Relaxed surfaces of MoTi3Ga2 (P-3m1)

Miller indices refer to the conventional cell with roughly a = 4.5 Å, c = 5.4 Å. A slab's termination, or an adsorbate's site, needn't be the most stable one. Unless it was free, the lattice is the bulk crystal's, which may come from another functional.

A (11-20) slab (10 Ga, 5 Mo and 15 Ti atoms), relaxed in r2SCAN:
30
Lattice="5.4501 0 0 0 7.6991 0 0 0 23.5902" pbc="T T F"
Ga 1.56 2.476 7.207
Ga 3.89 5.223 7.207
Ti 2.725 0 7.438
Ti 4.348 2.579 7.359
Ti 1.102 5.12 7.359
Mo 0 0 7.523
Mo 0 3.85 9.548
Ti 2.725 3.85 9.525
Ti 1.044 1.286 9.555
Ga 3.868 1.296 9.603
Ga 1.582 6.403 9.603
Ti 4.406 6.413 9.555
Mo 0 0 11.795
Ti 2.725 0 11.795
Ga 1.613 2.551 11.795
Ti 4.427 2.599 11.795
Ti 1.023 5.1 11.795
Ga 3.837 5.148 11.795
Ti 1.044 1.286 14.036
Ga 3.868 1.296 13.987
Mo 0 3.85 14.043
Ga 1.582 6.403 13.987
Ti 4.406 6.413 14.036
Ti 2.725 3.85 14.065
Mo 0 0 16.067
Ti 2.725 0 16.152
Ti 4.348 2.579 16.231
Ti 1.102 5.12 16.231
Ga 1.56 2.476 16.384
Ga 3.89 5.223 16.384

A (01-12) slab (10 Ga, 5 Mo and 15 Ti atoms), relaxed in r2SCAN:
30
Lattice="4.4451 0 0 0 9.4329 0 0 0 23.9741" pbc="T T F"
Ga 2.223 3.298 7.255
Ti 0 7.806 7.438
Ti 0 1.596 7.535
Ga 2.223 9.306 7.605
Ti 0 4.638 7.708
Mo 2.223 6.215 7.721
Ti 2.223 1.632 9.643
Ga 0 6.415 9.646
Mo 0 0.01 9.721
Ti 2.223 4.717 9.779
Ti 2.223 7.811 9.833
Ga 0 3.02 9.935
Ga 2.223 0.114 11.8
Ti 0 4.776 11.9
Mo 2.223 3.142 11.987
Ti 0 7.858 11.987
Ti 0 1.508 12.074
Ga 2.223 6.17 12.174
Ga 0 3.264 14.039
Ti 2.223 7.906 14.141
Ti 2.223 1.567 14.195
Ti 2.223 4.652 14.331
Mo 0 6.274 14.253
Ga 0 9.302 14.328
Mo 2.223 0.069 16.253
Ti 0 1.646 16.266
Ti 0 4.688 16.439
Ga 2.223 6.411 16.369
Ti 0 7.911 16.536
Ga 2.223 2.986 16.719

A (0001) slab (6 Ga, 3 Mo and 9 Ti atoms), relaxed in r2SCAN with the first 8 atoms held:
18
Lattice="4.4451 0 0 -2.2225 3.8496 0 0 0 29.9108" pbc="T T F"
Ti 0 0 11.661
Ga 0 2.566 12.8
Ti 2.223 1.283 13.347
Mo 0 0 14.386
Ti 0 2.566 15.425
Ga 2.223 1.283 15.971
Ti 0 0 17.111
Ga 0 2.566 18.25
Ga 0 2.566 7.45
Ti 2.223 1.283 7.821
Mo 0 0 8.954
Ti 0 2.566 10.007
Ga 2.223 1.283 10.469
Ti 2.223 1.283 18.834
Mo 0 0 19.847
Ti 0 2.566 20.854
Ga 2.223 1.283 21.615
Ti 0 0 22.362

A (10-11) slab (10 Ga, 5 Mo and 15 Ti atoms), relaxed in r2SCAN with the first 12 atoms held:
30
Lattice="4.4451 0 0 2.2225 6.6725 0 0 0 29.0581" pbc="T T F"
Ti 4.445 6.574 12.124
Ti 2.223 4.457 12.2
Ti 4.445 2.339 12.275
Ga 2.223 2.045 13.639
Mo 4.445 0.01 13.772
Ga 4.445 4.647 13.905
Ti 4.445 2.236 15.344
Ti 2.223 4.353 15.269
Ti 2.223 0.118 15.42
Ga 2.223 6.497 16.783
Mo 4.445 4.461 16.916
Ga 2.223 2.426 17.05
Ga 2.223 6.555 7.517
Ga 2.223 2.334 7.594
Mo 4.445 4.438 7.673
Ti 4.445 2.193 8.939
Ti 4.445 6.64 9.011
Ti 2.223 4.484 9.076
Ga 4.445 4.283 10.502
Ga 4.445 0.196 10.722
Mo 2.223 2.211 10.686
Ti 4.445 2.154 18.398
Ti 2.223 0.019 18.494
Ti 2.223 4.571 18.561
Ga 4.445 4.273 19.975
Mo 2.223 2.243 20.108
Ga 4.445 0.211 20.157
Ti 2.223 4.468 21.532
Ti 4.445 6.582 21.499
Ti 4.445 2.321 21.68

A (21-30) slab (16 Ga, 8 Mo and 24 Ti atoms), relaxed in r2SCAN:
48
Lattice="5.4501 0 0 0 11.7606 0 0 0 25.855" pbc="T T F"
Ga 1.771 10.882 7.43
Ti 4.515 10.96 7.462
Ti 2.739 8.395 7.928
Mo 5.438 8.481 8.051
Ga 3.902 5.959 8.184
Ti 1.118 5.881 8.326
Ga 1.584 3.284 8.674
Ti 4.379 3.379 8.714
Ti 2.769 0.88 9.236
Mo 5.417 0.817 9.325
Ti 0.964 10.079 9.812
Ga 3.786 10.103 9.833
Ga 1.573 7.554 10.313
Ti 4.394 7.567 10.276
Mo 0.006 5.032 10.698
Ti 2.729 5.046 10.695
Ti 1.044 2.511 11.168
Ga 3.865 2.547 11.175
Ga 1.617 0.004 11.707
Ti 4.428 0.018 11.741
Ti 2.705 9.227 12.25
Mo 5.428 9.225 12.251
Ti 1.029 6.698 12.726
Ga 3.845 6.735 12.715
Ga 1.605 4.186 13.14
Ti 4.421 4.223 13.129
Mo 0.023 1.696 13.604
Ti 2.745 1.694 13.605
Ti 1.022 10.902 14.114
Ga 3.833 10.917 14.148
Ga 1.585 8.374 14.68
Ti 4.406 8.41 14.687
Ti 2.721 5.875 15.16
Mo 5.444 5.889 15.157
Ga 3.877 3.366 15.542
Ti 1.056 3.354 15.579
Ga 1.664 0.817 16.022
Ti 4.486 0.842 16.043
Mo 0.033 10.104 16.53
Ti 2.681 10.04 16.619
Ti 1.071 7.542 17.141
Ga 3.867 7.637 17.181
Ti 4.333 5.04 17.529
Ga 1.548 4.961 17.671
Mo 0.012 2.439 17.804
Ti 2.711 2.525 17.927
Ga 3.679 0.039 18.425
Ti 0.935 11.721 18.393

A (21-31) slab (32 Ga, 16 Mo and 48 Ti atoms), relaxed in r2SCAN:
96
Lattice="9.4329 0 0 -0.0139 14.0659 0 0 0 26.0654" pbc="T T F"
Ga 3.21 12.49 7.549
Ga 9.367 12.692 7.535
Mo 6.332 12.529 7.705
Ti 1.507 10.571 8.131
Ti 4.77 10.465 8.15
Ti 7.786 10.605 8.192
Ti 1.586 3.52 8.263
Ti 7.938 3.497 8.276
Ga 2.896 1.301 8.369
Ti 4.68 3.25 8.392
Ga 6.525 1.318 8.623
Ga 6.448 8.302 8.688
Ga 2.989 8.497 8.717
Mo 9.408 1.57 8.896
Mo 9.407 8.448 8.962
Ti 4.655 6.439 9.346
Ti 4.707 13.562 9.388
Ti 7.946 6.29 9.482
Ti 1.518 6.363 9.482
Ti 1.558 13.366 9.531
Ti 7.875 13.311 9.587
Mo 3.15 4.26 10.244
Ga 6.163 4.427 10.194
Mo 3.104 11.235 10.239
Ga 6.093 11.452 10.202
Ga 0.129 4.085 10.33
Ga 0.096 11.117 10.291
Ti 1.716 2.002 10.863
Ti 4.721 2.092 10.903
Ti 7.768 2.195 10.899
Ti 1.592 9.037 10.938
Ti 4.72 9.136 10.891
Ti 7.774 9.218 10.86
Ga 9.331 0.188 11.595
Ga 3.296 6.873 11.597
Mo 6.277 7.015 11.578
Ga 9.282 7.181 11.58
Ga 3.279 13.863 11.638
Mo 6.284 -0.001 11.664
Ti 7.857 4.918 12.343
Ti 1.544 5.043 12.317
Ti 1.497 12.032 12.302
Ti 7.84 11.951 12.345
Ti 4.782 4.833 12.411
Ti 4.772 11.845 12.41
Mo 0.021 2.822 13.027
Ga 3.001 2.973 12.983
Mo 9.405 9.829 13.039
Ga 3.003 9.987 12.954
Ga 6.423 2.665 13.112
Ga 6.425 9.679 13.082
Ti 1.586 0.701 13.72
Ti 4.654 0.807 13.655
Ti 7.882 7.609 13.748
Ti 1.569 7.734 13.722
Ti 4.643 7.819 13.654
Ti 7.929 0.62 13.763
Mo 3.142 12.653 14.401
Ga 6.133 12.855 14.427
Ga 0.144 5.471 14.485
Mo 3.148 5.636 14.488
Ga 6.13 5.778 14.468
Ga 0.095 12.464 14.47
Ti 7.834 3.615 15.128
Ti 1.652 3.434 15.206
Ti 4.706 3.516 15.175
Ti 1.658 10.457 15.167
Ti 4.705 10.56 15.162
Ti 7.71 10.65 15.203
Ga 9.297 8.567 15.735
Mo 6.322 1.417 15.827
Ga 9.33 1.535 15.774
Mo 6.276 8.392 15.821
Ga 3.333 1.2 15.863
Ga 3.263 8.225 15.871
Ti 1.537 13.407 16.478
Ti 7.854 13.352 16.534
Ti 7.908 6.289 16.583
Ti 1.48 6.361 16.583
Ti 4.771 6.213 16.719
Ti 4.705 13.156 16.678
Mo 0.019 4.204 17.103
Mo 0.018 11.081 17.17
Ga 6.437 4.155 17.348
Ga 2.978 4.35 17.377
Ga 2.901 11.334 17.442
Ti 4.746 9.401 17.673
Ga 6.53 11.351 17.696
Ti 7.84 9.131 17.802
Ti 1.488 9.155 17.789
Ti 1.64 2.047 17.873
Ti 7.919 2.081 17.935
Ti 4.656 2.187 17.915
Mo 3.094 0.123 18.36
Ga 6.216 0.162 18.516
Ga 0.045 14.026 18.531

A (21-30) slab (32 Ga, 16 Mo and 48 Ti atoms), relaxed in r2SCAN:
96
Lattice="5.4501 0 0 0 23.5212 0 0 0 26.34" pbc="T T F"
Ti 2.543 23.442 7.486
Mo 0.227 23.365 7.621
Ga 3.826 21.003 7.701
Ga 3.822 9.147 7.882
Ti 1.051 20.902 7.875
Ti 1.006 9.171 7.982
Ga 1.562 6.578 8.16
Ga 1.569 18.312 8.2
Ti 4.345 6.63 8.328
Ti 4.357 18.478 8.361
Ga 3.882 1.808 8.94
Ti 2.695 4.226 8.872
Mo 5.364 4.253 8.922
Ti 2.72 15.99 8.911
Mo 0.017 15.984 8.991
Ga 3.813 13.549 9.184
Ti 1.073 1.694 9.304
Ti 1.016 13.468 9.266
Ti 4.352 10.988 9.655
Ti 4.4 22.763 9.682
Ga 1.564 10.942 9.785
Ga 1.581 22.633 9.859
Ti 2.686 8.387 10.242
Mo 5.438 8.412 10.238
Ti 2.714 20.134 10.236
Mo 5.436 20.143 10.268
Ti 1.034 5.861 10.691
Ga 3.861 5.877 10.783
Ti 1.038 17.632 10.75
Ga 3.862 17.657 10.798
Ti 4.389 3.309 11.154
Ti 4.426 15.127 11.248
Ga 1.58 3.356 11.273
Ga 1.595 15.101 11.267
Mo 0.011 0.831 11.724
Ti 2.729 0.845 11.696
Mo 0.007 12.6 11.696
Ti 2.715 12.593 11.707
Ga 3.873 10.097 12.13
Ga 3.843 21.856 12.146
Ti 1.059 10.088 12.232
Ti 1.025 21.817 12.253
Ga 1.586 7.545 12.664
Ti 4.412 7.59 12.668
Ga 1.603 19.293 12.711
Ti 4.427 19.36 12.679
Mo 5.447 5.037 13.146
Ti 2.723 5.047 13.158
Mo 0.003 16.804 13.194
Ti 2.727 16.794 13.182
Ga 3.847 2.548 13.629
Ti 1.023 2.481 13.661
Ti 1.038 14.251 13.672
Ga 3.864 14.296 13.676
Ti 4.425 0.024 14.087
Ti 4.391 11.753 14.108
Ga 1.578 11.744 14.21
Ga 1.607 23.506 14.194
Ti 2.735 9.248 14.633
Mo 5.443 9.241 14.644
Ti 2.721 20.996 14.643
Mo 5.44 21.01 14.616
Ti 1.024 6.714 15.092
Ga 3.855 6.74 15.073
Ga 3.87 18.485 15.067
Ti 1.061 18.532 15.186
Ga 1.589 4.184 15.542
Ti 4.412 4.209 15.59
Ga 1.589 15.964 15.557
Ti 4.416 15.981 15.649
Mo 0.014 1.698 16.072
Ti 2.736 1.707 16.104
Mo 0.012 13.429 16.102
Ti 2.764 13.454 16.098
Ga 3.869 22.73 16.481
Ga 3.886 10.899 16.555
Ti 1.098 10.853 16.685
Ti 1.05 22.6 16.658
Ti 4.377 20.147 17.036
Ti 4.434 8.373 17.074
Ga 1.637 8.292 17.156
Mo 5.433 5.857 17.349
Ti 2.73 5.851 17.429
Mo 0.086 17.589 17.418
Ga 1.568 20.033 17.4
Ti 2.755 17.615 17.468
Ti 1.093 3.363 17.979
Ti 1.105 15.211 18.012
Ga 3.881 3.529 18.14
Ga 3.888 15.263 18.18
Ti 4.444 12.67 18.358
Ti 4.4 0.939 18.465
Ga 1.629 12.694 18.458
Ga 1.624 0.839 18.639
Mo 5.223 21.997 18.719
Ti 2.908 21.92 18.854

A (10-10) slab (8 Ga, 4 Mo and 12 Ti atoms), relaxed in r2SCAN:
24
Lattice="4.4451 0 0 0 5.4501 0 0 0 28.815" pbc="T T F"
Ga 0 1.8 7.397
Ti 0 4.54 7.377
Ti 2.223 2.793 8.559
Mo 2.223 5.402 8.67
Ti 0 0.96 9.908
Ga 0 3.777 9.901
Ga 2.223 1.615 11.179
Ti 2.223 4.425 11.204
Ti 0 2.718 12.483
Mo 0 5.447 12.49
Ti 2.223 1.049 13.755
Ga 2.223 3.873 13.766
Ga 0 1.577 15.049
Ti 0 4.401 15.06
Mo 2.223 0.004 16.325
Ti 2.223 2.732 16.332
Ti 0 1.025 17.611
Ga 0 3.835 17.636
Ga 2.223 1.673 18.914
Ti 2.223 4.49 18.907
Mo 0 0.048 20.145
Ti 0 2.657 20.256
Ti 2.223 0.91 21.438
Ga 2.223 3.65 21.418

A (10-12) slab (10 Ga, 5 Mo and 15 Ti atoms), relaxed in r2SCAN:
30
Lattice="4.4451 0 0 0 9.4329 0 0 0 24.8662" pbc="T T F"
Ga 0 4.411 7.426
Ti 2.223 9.255 7.546
Ti 0 1.701 8.118
Mo 2.223 6.368 8.122
Ga 0 8.184 8.277
Ti 2.223 3.663 8.523
Ti 0 5.889 9.563
Ga 2.223 1.297 9.715
Ti 2.223 7.896 10.105
Mo 0 3.155 10.249
Ga 2.223 5.104 10.745
Ti 0 0.454 10.828
Ti 2.223 2.726 11.886
Ga 0 7.5 11.853
Mo 2.223 0.007 12.433
Ti 0 4.723 12.433
Ga 0 1.947 13.014
Ti 2.223 6.721 12.98
Ti 0 8.993 14.038
Ga 2.223 4.343 14.121
Mo 0 6.292 14.618
Ti 2.223 1.551 14.761
Ga 2.223 8.15 15.151
Ti 0 3.558 15.303
Ti 2.223 5.784 16.343
Ga 0 1.263 16.589
Mo 2.223 3.079 16.745
Ti 0 7.746 16.748
Ti 2.223 0.192 17.32
Ga 0 5.036 17.44

A (12-32) slab (16 Ga, 8 Mo and 24 Ti atoms), relaxed in r2SCAN:
48
Lattice="7.033 0 0 1.4141 10.3315 0 0 0 23.9023" pbc="T T F"
Ti 2.065 0.977 7.532
Ga 6.992 2.8 7.579
Ti 7.813 7.93 7.554
Ga 5.75 9.847 7.564
Ti 5.065 4.578 7.653
Mo 2.614 6.376 7.69
Ga 2.719 3.532 8.248
Ti 3.505 8.629 8.559
Ti 4.77 1.824 8.722
Ti 7.7 5.229 8.797
Ga 5.52 6.9 8.769
Mo 8.438 10.324 8.778
Ti 0.874 2.306 9.998
Mo 5.654 4.006 10.043
Ti 3.43 5.621 9.969
Ga 1.626 7.537 10.019
Ga 2.713 0.396 10.082
Ti 6.424 9.155 10.086
Ga 5.769 1.252 11.141
Ti 3.473 2.86 11.266
Ti 6.42 6.375 11.275
Mo 4.223 8.03 11.301
Ga 1.275 4.506 11.447
Ti 2.045 9.736 11.381
Ti 3.583 0.019 12.522
Ga 4.354 5.249 12.455
Mo 1.405 1.725 12.601
Ti 6.241 3.379 12.627
Ti 2.155 6.895 12.636
Ga 6.892 8.503 12.761
Ti 6.237 0.599 13.816
Ga 2.916 9.359 13.82
Ga 4.002 2.218 13.883
Ti 2.198 4.134 13.933
Mo 7.007 5.749 13.86
Ti 4.754 7.449 13.904
Ga 7.141 2.855 15.134
Ti 4.961 4.526 15.105
Mo 5.637 9.762 15.125
Ti 7.891 7.931 15.18
Ti 2.123 1.126 15.343
Ga 2.91 6.222 15.654
Mo 3.014 3.378 16.212
Ti 7.596 5.177 16.249
Ti 4.848 1.825 16.349
Ga 5.67 6.955 16.323
Ga 8.326 10.239 16.338
Ti 3.564 8.777 16.37

A (31-40) slab (20 Ga, 10 Mo and 30 Ti atoms), relaxed in r2SCAN:
60
Lattice="5.4501 0 0 0 16.027 0 0 0 25.7326" pbc="T T F"
Ga 1.783 15.394 7.418
Ti 4.528 15.441 7.454
Ti 2.747 12.959 8.142
Mo 5.423 13.063 8.254
Ti 4.526 3.744 8.443
Ga 1.789 3.706 8.473
Ga 3.889 10.545 8.616
Ti 1.104 10.473 8.787
Ti 2.793 1.27 9.071
Mo 5.419 1.249 9.182
Ga 1.562 7.927 9.39
Ti 4.36 8.039 9.424
Ti 0.978 14.811 9.865
Ga 3.8 14.826 9.893
Ti 2.776 5.597 10.145
Mo 5.408 5.53 10.215
Ga 1.572 12.333 10.589
Ti 4.391 12.332 10.553
Ti 0.964 3.097 10.903
Ga 3.788 3.113 10.887
Mo 5.439 9.842 11.232
Ti 2.711 9.855 11.221
Ga 1.615 0.641 11.606
Ti 4.425 0.644 11.653
Ti 1.036 7.374 11.954
Ga 3.851 7.433 11.962
Ti 2.713 14.182 12.352
Mo 5.438 14.172 12.354
Ga 1.633 4.928 12.686
Ti 4.441 4.961 12.678
Ga 3.817 11.716 13.047
Ti 1.01 11.683 13.055
Mo 0.012 2.472 13.379
Ti 2.737 2.462 13.38
Ga 1.599 9.21 13.771
Ti 4.414 9.27 13.778
Ti 1.025 16 14.08
Ga 3.835 16.002 14.126
Mo 0.011 6.801 14.501
Ti 2.739 6.788 14.511
Ga 1.662 13.53 14.846
Ti 4.486 13.546 14.83
Ga 3.878 4.311 15.144
Ti 1.059 4.312 15.179
Mo 0.042 11.114 15.518
Ti 2.674 11.046 15.587
Ga 1.65 1.817 15.839
Ti 4.472 1.833 15.867
Ti 1.09 8.605 16.308
Ga 3.889 8.717 16.342
Mo 0.032 15.394 16.55
Ti 2.657 15.374 16.662
Ti 4.346 6.17 16.946
Ga 1.561 6.099 17.117
Ti 0.924 12.899 17.29
Ga 3.661 12.937 17.259
Mo 0.027 3.58 17.479
Ti 2.703 3.685 17.591
Ti 0.922 1.203 18.279
Ga 3.667 1.249 18.315

A (11-23) slab (32 Ga, 16 Mo and 48 Ti atoms), relaxed in r2SCAN:
96
Lattice="9.4329 0 0 3.1489 14.0576 0 0 0 25.9527" pbc="T T F"
Ga 3.229 7.016 7.535
Ga 9.553 14.05 7.514
Mo 12.505 13.949 7.661
Ti 4.707 4.904 8.033
Ti 11.06 11.96 7.99
Ti 1.655 4.935 8.133
Ti 7.915 12.008 8.126
Ti 4.764 12.032 8.223
Ti 7.948 4.967 8.315
Ga 9.322 2.784 8.388
Ga 6.201 9.86 8.391
Ga 3.258 2.903 8.871
Mo 6.372 2.956 8.853
Mo 3.22 9.85 8.87
Ga 9.532 9.94 8.883
Ti 4.672 0.732 9.272
Ti 10.941 7.777 9.268
Ti 1.554 0.754 9.405
Ti 4.859 7.828 9.408
Ti 7.852 7.821 9.441
Ti 7.953 0.759 9.511
Ga 6.165 5.61 10.09
Ga 3.03 12.633 10.079
Mo 3.166 5.621 10.176
Mo 9.427 12.648 10.192
Ga 9.581 5.751 10.297
Ga 6.426 12.776 10.292
Ti 1.479 3.492 10.783
Ti 4.729 10.538 10.83
Ti 7.774 10.525 10.794
Ti 7.877 3.511 10.851
Ti 4.807 3.528 10.965
Ti 11.096 10.552 10.957
Ga 3.06 8.347 11.347
Ga 6.165 1.311 11.387
Mo 3.146 1.409 11.564
Mo 9.426 8.44 11.555
Ga 9.564 1.434 11.71
Ga 6.402 8.47 11.702
Ti 7.833 6.298 12.193
Ti 4.682 13.323 12.198
Ti 4.702 6.33 12.311
Ti 10.992 13.343 12.298
Ti 1.652 6.364 12.378
Ti 7.927 13.379 12.394
Ga 3.026 4.159 12.801
Ga 9.321 11.179 12.805
Mo 9.446 4.23 12.973
Mo 6.292 11.238 12.98
Ga 6.416 4.289 13.147
Ga 3.279 11.309 13.152
Ti 7.811 2.09 13.559
Ti 4.653 9.104 13.574
Ti 11.036 9.138 13.642
Ti 4.746 2.126 13.655
Ti 1.622 2.145 13.754
Ti 7.905 9.171 13.76
Ga 6.174 14.035 14.242
Ga 9.336 6.999 14.251
Mo 0.01 0.002 14.389
Mo 6.312 7.028 14.398
Ga 6.424 0.1 14.566
Ga 3.244 7.121 14.606
Ti 4.642 4.916 14.995
Ti 10.931 11.94 14.988
Ti 1.576 4.93 15.123
Ti 7.86 11.958 15.102
Ti 7.964 4.943 15.159
Ti 4.825 11.976 15.17
Ga 9.312 2.692 15.661
Ga 6.156 9.717 15.656
Mo 6.311 2.82 15.76
Mo 3.139 9.847 15.777
Ga 3.275 2.836 15.874
Ga 9.573 9.858 15.863
Ti 4.635 0.651 16.442
Ti 1.602 0.657 16.548
Ti 7.886 7.647 16.512
Ti 10.878 7.641 16.545
Ti 7.916 0.679 16.681
Ti 4.797 7.691 16.685
Ga 6.206 5.529 17.069
Mo 3.085 5.618 17.083
Mo 9.366 12.513 17.099
Ga 3.047 12.565 17.081
Ga 9.537 5.608 17.561
Ti 7.79 10.501 17.638
Ga 6.415 12.684 17.564
Ti 1.54 3.436 17.73
Ti 7.823 3.461 17.827
Ti 4.65 10.534 17.82
Ti 11.031 10.565 17.92
Ti 4.678 3.508 17.963
Mo 3.233 1.519 18.292
Ga 6.185 1.418 18.439
Ga 3.076 8.453 18.418
